Relaxed point defects in BeGeAsP (Cc)

Each is one defect in a periodic cell, named by the atoms that it adds and removes. Nearby atoms may have rearranged, and its site needn't be the most stable one. Unless it was free, the lattice is the bulk crystal's, which may come from another functional.

Pd in place of one Ge atom (As12Be12Ge11P12Pd, charge -2), loosely relaxed in r2SCAN:
48
Lattice="3.7375 -7.4854 -5.3055 3.7471 -7.4854 5.305 -7.4846 -7.4854 0.0005" pbc="T T T"
As -0.022 -12.037 -3.991
P 0.144 -8.522 -3.981
As 3.683 -8.344 -3.983
P -3.519 -12.296 -3.857
Be -1.797 -12.249 -2.652
Ge 2.021 -12.16 -2.687
Be 1.883 -8.618 -2.656
Ge -1.776 -8.381 -2.655
Ge -1.779 -15.887 -2.635
Pd 1.996 -4.63 -2.624
As 1.807 -6.768 -1.498
As 1.829 -14.164 -1.356
P -5.421 -10.108 -1.417
As -1.911 -17.907 -1.286
P -1.719 -13.959 -1.312
P 5.749 -13.918 -1.267
As -1.913 -10.404 -1.332
P 2.056 -10.271 -1.314
P -1.743 -6.45 -1.326
Ge -3.725 -14.096 -0.081
Be 0.036 -6.482 -0.075
Ge 0.184 -2.825 -0.095
Be 3.738 -17.706 -0.021
Be 0.014 -13.989 -0.014
Ge 0.114 -10.341 -0.004
Be -3.782 -10.2 -0.037
Ge -3.669 -6.579 -0.001
Be 0.007 -21.434 0.075
Ge 0.121 -17.882 0.088
Ge 3.81 -14.005 0.084
Be 3.744 -10.263 0.067
As -0.052 -15.791 1.321
P 0.095 -12.26 1.326
As -3.855 -12.053 1.275
P -3.593 -8.508 1.326
P 3.891 -8.494 1.332
As -0.034 -8.302 1.304
P 0.202 -4.768 1.266
As 3.627 -12.032 1.447
Be 1.786 -12.231 2.638
Ge -1.834 -12.087 2.626
Be -1.871 -8.481 2.636
Be -1.877 -15.892 2.662
Ge 1.978 -8.35 2.674
Be 1.882 -4.753 2.66
As -1.947 -14.09 3.968
As 1.825 -10.388 3.966
P -1.739 -10.173 3.974

Pd in place of one Ge atom (As12Be12Ge11P12Pd), loosely relaxed in r2SCAN:
48
Lattice="3.7375 -7.4854 -5.3055 3.7471 -7.4854 5.305 -7.4846 -7.4854 0.0005" pbc="T T T"
As -0.058 -12.033 -3.995
P 0.138 -8.546 -3.996
As 3.691 -8.323 -3.995
P -3.587 -12.206 -3.931
Be -1.872 -12.219 -2.656
Ge 1.974 -12.123 -2.667
Be 1.863 -8.545 -2.677
Ge -1.777 -8.384 -2.655
Ge -1.78 -15.856 -2.644
Pd 1.948 -4.57 -2.623
As 1.776 -14.158 -1.376
As 1.752 -6.682 -1.443
As -1.913 -17.887 -1.326
P -1.746 -13.931 -1.321
P 5.738 -13.934 -1.303
As -1.903 -10.398 -1.327
P -5.318 -10.155 -1.304
P 2.065 -10.234 -1.277
P -1.747 -6.455 -1.325
Ge 0.177 -2.856 -0.057
Ge 0.11 -17.798 0.013
Be 3.755 -17.729 -0.032
Ge -3.709 -14.054 -0.041
Ge 3.781 -14.114 -0.028
Be -0.011 -13.958 -0.015
Ge 0.113 -10.335 0.003
Be -3.695 -10.181 0.049
Ge -3.668 -6.58 0.016
Be -0.032 -6.464 -0.022
Be -0.067 -21.419 0.072
Be 3.797 -10.261 0.052
As -0.049 -15.765 1.326
P 0.135 -12.257 1.33
As 3.69 -12.186 1.336
As -3.825 -12.042 1.321
P -3.576 -8.484 1.349
P 3.895 -8.504 1.324
As -0.025 -8.304 1.305
P 0.167 -4.766 1.305
Be 1.843 -12.251 2.638
Ge -1.799 -12.104 2.645
Be -1.866 -8.463 2.635
Be -1.857 -15.955 2.657
Ge 1.986 -8.366 2.659
Be 1.872 -4.752 2.658
As 1.86 -10.409 3.947
As -1.958 -14.097 4.011
P -1.707 -10.17 3.961

Pd in place of one Ge atom (As12Be12Ge11P12Pd, charge +2, atomic moments summing to 1.3 μB), loosely relaxed in r2SCAN:
48
Lattice="3.7375 -7.4854 -5.3055 3.7471 -7.4854 5.305 -7.4846 -7.4854 0.0005" pbc="T T T"
P -3.559 -12.265 -4.028
As -0.061 -12.032 -4.001
P 0.147 -8.536 -3.983
As 3.683 -8.31 -3.982
Be -1.912 -12.245 -2.654
Ge 1.948 -12.123 -2.653
Be 1.854 -8.532 -2.669
Ge -1.784 -8.39 -2.654
Ge -1.789 -15.851 -2.649
Pd 2.062 -4.607 -2.629
As -1.906 -17.899 -1.354
As 1.78 -6.678 -1.376
As 1.812 -14.154 -1.348
P -1.729 -13.933 -1.322
As -1.911 -10.421 -1.334
P -5.429 -10.169 -1.293
P 2.056 -10.225 -1.282
P -1.736 -6.466 -1.327
Be -0.054 -21.472 0.004
Ge 0.104 -17.807 -0.014
Be 3.743 -17.709 -0.021
Ge -3.687 -14.059 -0.009
Ge 3.822 -14.093 -0.008
Be -0.021 -13.972 -0.001
Ge 0.093 -10.341 0.011
Be -3.745 -10.186 0.03
Be 3.777 -10.227 0.029
Ge -3.657 -6.582 0.015
Be -0.053 -6.468 -0.007
Ge 0.104 -2.846 -0.009
As -0.049 -15.789 1.324
P 0.181 -12.272 1.319
As -3.787 -12.032 1.323
P -3.581 -8.494 1.34
P 3.895 -8.508 1.322
As -0.032 -8.311 1.305
P 0.157 -4.774 1.31
As 3.777 -12.115 1.355
Be -1.877 -15.981 2.639
Be -1.879 -8.466 2.645
Ge 1.966 -8.389 2.649
Be 1.861 -12.244 2.667
Ge -1.77 -12.111 2.652
Be 1.839 -4.764 2.654
As -1.924 -14.127 3.99
As 1.839 -10.417 3.959
P -1.691 -10.184 3.961
P 2.026 -6.468 3.967

Pd in place of one Ge atom (As12Be12Ge11P12Pd, charge +4), loosely relaxed in r2SCAN:
48
Lattice="3.7375 -7.4854 -5.3055 3.7471 -7.4854 5.305 -7.4846 -7.4854 0.0005" pbc="T T T"
P -3.516 -12.287 -4.078
As -0.044 -12.024 -3.998
P 0.158 -8.524 -3.969
As 3.687 -8.298 -3.978
Ge -1.79 -15.848 -2.651
Be 1.854 -8.524 -2.668
Pd 2.138 -4.583 -2.655
Be -1.925 -12.262 -2.647
Ge 1.935 -12.111 -2.624
Ge -1.786 -8.382 -2.646
As -1.883 -17.904 -1.376
As 1.804 -6.626 -1.355
As 1.85 -14.146 -1.321
P -1.701 -13.932 -1.327
As -1.907 -10.432 -1.343
P -5.528 -10.179 -1.312
P 2.064 -10.2 -1.273
P -1.728 -6.467 -1.321
Be -0.052 -21.508 -0.027
Ge 0.108 -17.806 -0.031
Be 3.734 -17.692 -0.007
Ge 3.861 -14.073 0.027
Ge -3.669 -14.039 -0.001
Be -0.033 -13.975 0.015
Ge 0.08 -10.343 0.02
Be -3.798 -10.191 0.002
Be 3.774 -10.194 0.027
Ge -3.649 -6.579 0.017
Be -0.063 -6.474 -0.003
Ge 0.045 -2.856 0.017
As -0.04 -15.793 1.323
P 0.214 -12.274 1.31
As -3.761 -12.006 1.322
P -3.586 -8.503 1.323
P 3.893 -8.484 1.308
As -0.037 -8.309 1.309
P 0.154 -4.783 1.318
As 3.824 -12.039 1.393
Be -1.896 -15.99 2.614
Ge 1.954 -8.398 2.645
Be 1.859 -12.245 2.69
Ge -1.756 -12.114 2.658
Be -1.892 -8.473 2.652
Be 1.806 -4.776 2.662
P 2.047 -6.475 3.949
As -1.904 -14.142 3.986
As 1.819 -10.418 3.964
P -1.671 -10.192 3.964

Pd in place of one Ge atom (As12Be12Ge11P12Pd, charge -4), loosely relaxed in r2SCAN:
48
Lattice="3.7375 -7.4854 -5.3055 3.7471 -7.4854 5.305 -7.4846 -7.4854 0.0005" pbc="T T T"
P -3.512 -12.33 -4.044
As -0.073 -12.04 -3.97
P 0.154 -8.486 -3.968
As 3.648 -8.276 -3.939
Be -1.902 -12.272 -2.665
Ge 1.999 -12.122 -2.669
Pd 2.113 -4.469 -2.697
Ge -1.79 -15.871 -2.621
Ge -1.775 -8.383 -2.64
Be 1.853 -8.443 -2.587
As 1.826 -14.155 -1.357
As 1.807 -6.575 -1.379
As -1.904 -17.899 -1.287
P -1.751 -13.95 -1.276
P 5.767 -13.952 -1.281
As -1.95 -10.425 -1.319
P 2.034 -10.183 -1.342
P -1.713 -6.456 -1.293
P -5.412 -10.159 -1.238
Be 0.078 -21.484 -0.024
Ge 0.178 -17.919 0.02
Be 3.758 -17.697 0.003
Ge -3.749 -14.125 -0.005
Be 0.016 -14.005 -0.001
Ge 0.115 -10.35 -0.01
Be 3.706 -10.281 0.036
Ge -3.661 -6.591 0.008
Be 0.063 -6.506 -0.009
Ge 0.202 -2.795 0.016
Ge 3.813 -13.976 0.07
Be -3.766 -10.203 0.067
As -0.041 -15.852 1.301
P 0.164 -12.273 1.334
As -3.807 -12.071 1.334
As -0.043 -8.327 1.32
P 0.19 -4.776 1.326
As 3.718 -12.018 1.404
P 3.923 -8.569 1.363
P -3.577 -8.492 1.375
Be 1.887 -12.239 2.644
Be -1.843 -8.469 2.645
Be -1.821 -16.091 2.658
Ge -1.763 -12.112 2.66
Ge 1.992 -8.396 2.678
Be 1.895 -4.761 2.679
As -1.877 -14.21 3.895
P -1.674 -10.147 3.944
As 1.857 -10.407 4.016

Pd in place of one Ge atom (As12Be12Ge11P12Pd, charge -3, atomic moments summing to 0.6 μB), loosely relaxed in r2SCAN:
48
Lattice="3.7375 -7.4854 -5.3055 3.7471 -7.4854 5.305 -7.4846 -7.4854 0.0005" pbc="T T T"
P -3.514 -12.325 -3.976
As -0.044 -12.036 -3.992
P 0.143 -8.499 -3.986
As 3.657 -8.303 -3.964
Be -1.85 -12.255 -2.678
Ge 2.011 -12.142 -2.694
Ge -1.778 -8.383 -2.654
Pd 2.031 -4.57 -2.713
Ge -1.79 -15.876 -2.639
Be 1.864 -8.515 -2.628
As 1.821 -14.165 -1.379
As 1.795 -6.66 -1.439
As -1.911 -17.9 -1.299
P -1.738 -13.95 -1.309
P 5.758 -13.932 -1.29
As -1.938 -10.414 -1.335
P -5.423 -10.166 -1.32
P 2.042 -10.223 -1.347
P -1.73 -6.45 -1.322
Ge -3.736 -14.108 -0.052
Be 0.048 -21.463 0.003
Ge 0.148 -17.908 0.038
Be 3.751 -17.699 -0.021
Be 0.011 -14.005 -0.021
Ge 0.112 -10.343 -0.024
Be 3.721 -10.272 0.038
Be -3.781 -10.197 0.011
Ge -3.663 -6.586 -0.007
Be 0.043 -6.488 -0.047
Ge 0.191 -2.799 -0.041
Ge 3.806 -13.995 0.05
As -0.048 -15.829 1.301
P 0.126 -12.268 1.313
As -3.831 -12.061 1.295
P -3.588 -8.496 1.344
P 3.904 -8.529 1.338
As -0.037 -8.314 1.303
P 0.195 -4.765 1.287
As 3.654 -12.041 1.396
Be 1.831 -12.233 2.627
Ge -1.799 -12.113 2.629
Be -1.859 -8.484 2.626
Be -1.845 -16.005 2.659
Ge 1.983 -8.371 2.668
Be 1.887 -4.753 2.658
As -1.905 -14.162 3.915
P -1.708 -10.175 3.945
As 1.844 -10.397 3.977

Pd in place of one Ge atom (As12Be12Ge11P12Pd, charge -1, atomic moments summing to 0.6 μB), loosely relaxed in r2SCAN:
48
Lattice="3.7375 -7.4854 -5.3055 3.7471 -7.4854 5.305 -7.4846 -7.4854 0.0005" pbc="T T T"
As -0.055 -12.047 -3.994
P 0.145 -8.539 -3.984
As 3.673 -8.331 -3.987
P -3.62 -12.273 -3.909
Ge -1.784 -15.871 -2.653
Be -1.879 -12.249 -2.664
Ge 1.992 -12.165 -2.684
Be 1.879 -8.65 -2.658
Ge -1.78 -8.388 -2.661
Pd 2.027 -4.632 -2.445
As 1.807 -6.825 -1.472
P -5.423 -10.043 -1.388
As -1.916 -17.897 -1.323
As 1.823 -14.161 -1.343
P -1.73 -13.949 -1.321
P 5.747 -13.93 -1.302
As -1.919 -10.408 -1.339
P 2.064 -10.295 -1.294
P -1.735 -6.456 -1.334
Ge -3.709 -14.097 -0.064
Be 0.015 -6.486 -0.061
Ge 0.163 -2.825 -0.074
Be 3.738 -17.72 -0.023
Be 0.004 -13.974 -0.014
Ge 0.111 -10.345 -0.009
Be -3.766 -10.191 -0.025
Ge -3.662 -6.582 -0.004
Be -0.032 -21.436 0.054
Ge 0.095 -17.848 0.051
Ge 3.829 -14.046 0.05
Be 3.784 -10.259 0.054
As -0.06 -15.78 1.321
P 0.14 -12.256 1.329
As -3.831 -12.05 1.277
P -3.587 -8.5 1.33
P 3.894 -8.5 1.329
As -0.037 -8.309 1.3
P 0.183 -4.769 1.268
As 3.752 -12.065 1.427
Be 1.86 -12.232 2.642
Ge -1.807 -12.077 2.632
Be -1.867 -8.473 2.645
Be 1.881 -4.754 2.641
Be -1.883 -15.855 2.661
Ge 1.974 -8.365 2.657
As -1.95 -14.059 3.984
As 1.831 -10.398 3.961
P -1.735 -10.167 3.977

Pd in place of one Ge atom (As12Be12Ge11P12Pd, charge +1, atomic moments summing to 0.6 μB), loosely relaxed in r2SCAN:
48
Lattice="3.7375 -7.4854 -5.3055 3.7471 -7.4854 5.305 -7.4846 -7.4854 0.0005" pbc="T T T"
P -3.554 -12.231 -4.006
As -0.055 -12.036 -3.997
P 0.145 -8.531 -3.988
As 3.685 -8.307 -3.988
Be -1.887 -12.231 -2.654
Ge 1.968 -12.116 -2.658
Be 1.862 -8.534 -2.669
Ge -1.776 -8.385 -2.655
Ge -1.784 -15.855 -2.65
Pd 2.049 -4.631 -2.629
As 1.77 -6.703 -1.371
As -1.924 -17.885 -1.341
As 1.795 -14.146 -1.349
P -1.734 -13.934 -1.324
As -1.913 -10.403 -1.335
P -5.415 -10.181 -1.318
P 2.052 -10.23 -1.274
P -1.739 -6.457 -1.327
Be -0.06 -21.453 0.021
Ge 0.096 -17.79 -0.017
Be 3.74 -17.714 -0.018
Ge -3.681 -14.05 -0.016
Ge 3.814 -14.085 -0.003
Be -0.008 -13.959 -0.007
Ge 0.102 -10.336 0.004
Be -3.727 -10.208 0.017
Be 3.791 -10.227 0.036
Ge -3.663 -6.58 0.011
Be -0.047 -6.454 -0.007
Ge 0.119 -2.849 -0.023
As -0.047 -15.778 1.326
P 0.157 -12.259 1.33
As -3.811 -12.039 1.326
P -3.591 -8.498 1.329
P 3.889 -8.5 1.326
As -0.036 -8.307 1.305
P 0.159 -4.765 1.317
As 3.738 -12.108 1.372
Be -1.869 -15.973 2.634
Ge -1.783 -12.108 2.646
Be -1.883 -8.452 2.639
Be 1.853 -12.236 2.665
Ge 1.969 -8.365 2.652
Be 1.873 -4.747 2.652
As -1.942 -14.119 3.997
As 1.839 -10.401 3.957
P -1.697 -10.175 3.957
P 2.003 -6.448 3.984

Pd in place of one Ge atom (As12Be12Ge11P12Pd, charge +3, atomic moments summing to 0.6 μB), loosely relaxed in r2SCAN:
48
Lattice="3.7375 -7.4854 -5.3055 3.7471 -7.4854 5.305 -7.4846 -7.4854 0.0005" pbc="T T T"
P -3.532 -12.262 -4.07
As -0.052 -12.034 -4.007
P 0.151 -8.531 -3.979
As 3.676 -8.304 -3.988
Ge -1.795 -15.852 -2.665
Be -1.915 -12.255 -2.66
Be 1.856 -8.54 -2.67
Ge -1.79 -8.392 -2.66
Pd 2.107 -4.628 -2.656
Ge 1.944 -12.12 -2.646
As -1.911 -17.895 -1.372
As 1.773 -6.677 -1.353
As 1.822 -14.147 -1.332
P -1.721 -13.938 -1.335
As -1.918 -10.426 -1.349
P -5.52 -10.198 -1.346
P 2.049 -10.227 -1.274
P -1.742 -6.474 -1.331
Be -0.062 -21.494 -0.022
Ge 0.092 -17.794 -0.039
Be 3.72 -17.7 -0.017
Ge -3.678 -14.051 -0.017
Ge 3.845 -14.082 0.014
Be -0.027 -13.971 -0.002
Ge 0.081 -10.348 0.007
Be -3.783 -10.22 -0.021
Be 3.78 -10.203 0.021
Ge -3.664 -6.584 0.009
Be -0.072 -6.468 -0.008
Ge 0.053 -2.858 -0.006
As -0.053 -15.79 1.318
P 0.184 -12.276 1.314
As -3.791 -12.029 1.314
P -3.603 -8.517 1.305
P 3.874 -8.493 1.309
As -0.047 -8.317 1.301
P 0.148 -4.779 1.312
As 3.788 -12.052 1.392
Be -1.901 -15.986 2.603
Ge -1.774 -12.118 2.642
Be -1.902 -8.464 2.638
Ge 1.946 -8.388 2.645
Be 1.83 -4.763 2.646
Be 1.846 -12.248 2.684
P -1.69 -10.192 3.949
As -1.926 -14.142 3.982
As 1.811 -10.417 3.957
P 2.022 -6.463 3.956
